Relaxed surfaces of NiFe3 (P4/mmm)

Miller indices refer to the conventional cell with roughly a = 2.9 Å, c = 5.8 Å. A slab's termination, or an adsorbate's site, needn't be the most stable one. Unless it was free, the lattice is the bulk crystal's, which may come from another functional.

A (110) slab (15 Fe and 5 Ni atoms, net moment 44.6 μB), relaxed in RPBE:
20
Lattice="4.1044 0 0 0 5.7214 0 0 0 22.3488" pbc="T T F"
Fe 2.052 1.447 7.07
Fe 0 2.861 7.121
Fe 2.052 4.274 7.07
Ni 0 0 7.19
Ni 2.052 0 9.11
Fe 0 1.445 9.121
Fe 2.052 2.861 9.107
Fe 0 4.276 9.121
Ni 0 0 11.174
Fe 2.052 1.438 11.174
Fe 0 2.861 11.174
Fe 2.052 4.283 11.174
Ni 2.052 0 13.238
Fe 0 1.445 13.228
Fe 2.052 2.861 13.242
Fe 0 4.276 13.228
Ni 0 0 15.159
Fe 0 2.861 15.227
Fe 2.052 1.447 15.279
Fe 2.052 4.274 15.279

A (110) slab with H added as an adsorbate (30 Fe, 1 H and 10 Ni atoms, net moment 89.2 μB), relaxed in RPBE with the first 24 atoms held:
41
Lattice="4.1044 5.7214 0 -4.1044 5.7214 0 0 0 22.3488" pbc="T T F"
Fe -2.052 4.274 5.82
Fe 2.052 4.274 5.82
Fe -2.052 7.169 5.82
Fe 2.052 7.169 5.82
Ni 0 0 5.94
Fe 0 2.861 5.871
Ni 0 5.721 5.94
Fe 0 8.582 5.871
Fe 0 1.445 7.871
Fe -2.052 2.861 7.857
Fe 2.052 2.861 7.857
Fe 0 4.276 7.871
Ni -2.052 5.721 7.86
Ni 2.052 5.721 7.86
Fe 0 7.167 7.871
Fe 0 9.998 7.871
Ni 0 0 9.924
Fe 0 2.861 9.924
Fe -2.052 4.283 9.924
Fe 2.052 4.283 9.924
Ni 0 5.721 9.924
Fe -2.052 7.159 9.924
Fe 2.052 7.159 9.924
Fe 0 8.582 9.924
Fe -0.012 1.448 11.977
Fe 2.049 2.861 11.979
Fe -0.012 4.273 11.977
Ni -2.065 5.727 11.996
Ni 2.04 5.716 11.996
Fe -0.009 7.168 11.979
Fe 2.049 8.582 11.998
Fe -0.009 9.996 11.979
Ni -0.009 5.729 13.903
Ni 4.095 5.713 13.903
Fe 0.013 2.861 13.99
Fe -2.049 4.276 14.03
Fe 2.055 7.167 14.03
Fe 0.006 8.582 13.984
Fe 2.048 4.28 14.051
Fe -2.056 7.162 14.051
H 1.467 2.861 15.03

A (110) slab with H added as an adsorbate (30 Fe, 1 H and 10 Ni atoms, net moment 89.1 μB), relaxed in RPBE with the first 24 atoms held:
41
Lattice="4.1044 5.7214 0 -4.1044 5.7214 0 0 0 22.3488" pbc="T T F"
Fe -2.052 4.274 5.82
Fe 2.052 4.274 5.82
Fe -2.052 7.169 5.82
Fe 2.052 7.169 5.82
Ni 0 0 5.94
Fe 0 2.861 5.871
Ni 0 5.721 5.94
Fe 0 8.582 5.871
Fe 0 1.445 7.871
Fe -2.052 2.861 7.857
Fe 2.052 2.861 7.857
Fe 0 4.276 7.871
Ni -2.052 5.721 7.86
Ni 2.052 5.721 7.86
Fe 0 7.167 7.871
Fe 0 9.998 7.871
Ni 0 0 9.924
Fe 0 2.861 9.924
Fe -2.052 4.283 9.924
Fe 2.052 4.283 9.924
Ni 0 5.721 9.924
Fe -2.052 7.159 9.924
Fe 2.052 7.159 9.924
Fe 0 8.582 9.924
Fe -0.004 1.439 11.952
Fe 2.051 2.863 11.993
Fe -0.004 4.267 11.978
Ni -2.05 5.721 11.989
Ni 2.044 5.729 11.991
Fe -0.007 7.17 11.982
Fe 2.047 8.584 11.993
Fe -0.008 10.007 11.997
Ni -0.005 0.017 13.943
Ni -0.013 5.712 13.904
Fe 0.008 2.838 13.99
Fe -2.041 4.266 14.025
Fe 2.042 4.286 14.026
Fe -2.053 7.177 14.048
Fe 2.023 7.18 14.036
Fe -0.01 8.587 13.981
H 0.443 1.386 14.947

A (110) slab with N added as an adsorbate (30 Fe, 1 N and 10 Ni atoms, net moment 87.6 μB), relaxed in RPBE with the first 24 atoms held:
41
Lattice="4.1044 5.7214 0 -4.1044 5.7214 0 0 0 22.3488" pbc="T T F"
Fe -2.052 4.274 5.82
Fe 2.052 4.274 5.82
Fe -2.052 7.169 5.82
Fe 2.052 7.169 5.82
Ni 0 0 5.94
Fe 0 2.861 5.871
Ni 0 5.721 5.94
Fe 0 8.582 5.871
Fe 0 1.445 7.871
Fe -2.052 2.861 7.857
Fe 2.052 2.861 7.857
Fe 0 4.276 7.871
Ni -2.052 5.721 7.86
Ni 2.052 5.721 7.86
Fe 0 7.167 7.871
Fe 0 9.998 7.871
Ni 0 0 9.924
Fe 0 2.861 9.924
Fe -2.052 4.283 9.924
Fe 2.052 4.283 9.924
Ni 0 5.721 9.924
Fe -2.052 7.159 9.924
Fe 2.052 7.159 9.924
Fe 0 8.582 9.924
Fe 0.017 1.45 11.991
Fe -2.048 2.861 11.976
Fe 0.017 4.271 11.991
Ni -2.031 5.724 11.992
Ni 2.073 5.719 11.992
Fe 0.014 7.167 11.971
Fe -2.033 8.582 11.988
Fe 0.014 9.998 11.971
Ni 0.001 5.751 13.891
Ni 0.001 11.413 13.891
Fe -0.077 2.861 13.981
Fe -2.041 4.285 14.016
Fe 2.064 7.158 14.016
Fe 0.043 8.582 13.957
Fe 2.063 4.269 14.089
Fe -2.041 7.174 14.089
N 1.366 2.861 15.015

A (110) slab with N added as an adsorbate (30 Fe, 1 N and 10 Ni atoms, net moment 88.6 μB), relaxed in RPBE with the first 24 atoms held:
41
Lattice="4.1044 5.7214 0 -4.1044 5.7214 0 0 0 22.3488" pbc="T T F"
Fe -2.052 4.274 5.82
Fe 2.052 4.274 5.82
Fe -2.052 7.169 5.82
Fe 2.052 7.169 5.82
Ni 0 0 5.94
Fe 0 2.861 5.871
Ni 0 5.721 5.94
Fe 0 8.582 5.871
Fe 0 1.445 7.871
Fe -2.052 2.861 7.857
Fe 2.052 2.861 7.857
Fe 0 4.276 7.871
Ni -2.052 5.721 7.86
Ni 2.052 5.721 7.86
Fe 0 7.167 7.871
Fe 0 9.998 7.871
Ni 0 0 9.924
Fe 0 2.861 9.924
Fe -2.052 4.283 9.924
Fe 2.052 4.283 9.924
Ni 0 5.721 9.924
Fe -2.052 7.159 9.924
Fe 2.052 7.159 9.924
Fe 0 8.582 9.924
Ni -2.052 5.687 11.95
Ni 2.052 5.755 11.95
Fe 0.016 1.453 11.992
Fe -2.052 2.861 11.99
Fe 2.052 2.861 11.972
Fe 0.016 4.268 11.992
Fe -0.016 7.175 11.992
Fe -0.016 9.989 11.992
Ni 0 0 13.908
Ni 0 5.721 13.908
Fe 0.138 2.861 14.034
Fe -2.052 4.199 14.021
Fe 2.052 7.243 14.021
Fe -0.138 8.582 14.034
Fe 2.052 4.548 14.06
Fe -2.052 6.895 14.059
N 2.052 2.861 14.691

A (110) slab (30 Fe and 10 Ni atoms, net moment 89.3 μB), relaxed in RPBE with the first 24 atoms held:
40
Lattice="4.1044 5.7214 0 -4.1044 5.7214 0 0 0 22.3488" pbc="T T F"
Fe -2.052 4.274 5.82
Fe 2.052 4.274 5.82
Fe -2.052 7.169 5.82
Fe 2.052 7.169 5.82
Ni 0 0 5.94
Fe 0 2.861 5.871
Ni 0 5.721 5.94
Fe 0 8.582 5.871
Fe 0 1.445 7.871
Fe -2.052 2.861 7.857
Fe 2.052 2.861 7.857
Fe 0 4.276 7.871
Ni -2.052 5.721 7.86
Ni 2.052 5.721 7.86
Fe 0 7.167 7.871
Fe 0 9.998 7.871
Ni 0 0 9.924
Fe 0 2.861 9.924
Fe -2.052 4.283 9.924
Fe 2.052 4.283 9.924
Ni 0 5.721 9.924
Fe -2.052 7.159 9.924
Fe 2.052 7.159 9.924
Fe 0 8.582 9.924
Fe -0.001 1.445 11.978
Fe -2.052 2.861 11.992
Fe 2.052 2.861 11.992
Fe -0.001 4.276 11.978
Ni -2.052 5.723 11.986
Ni 2.052 5.72 11.986
Fe 0.001 7.167 11.978
Fe 0.001 9.997 11.978
Ni 0 0 13.91
Ni 0 5.721 13.91
Fe 0.001 2.861 13.976
Fe -2.052 4.275 14.03
Fe 2.052 4.274 14.029
Fe -2.052 7.169 14.029
Fe 2.052 7.168 14.03
Fe -0.001 8.582 13.976
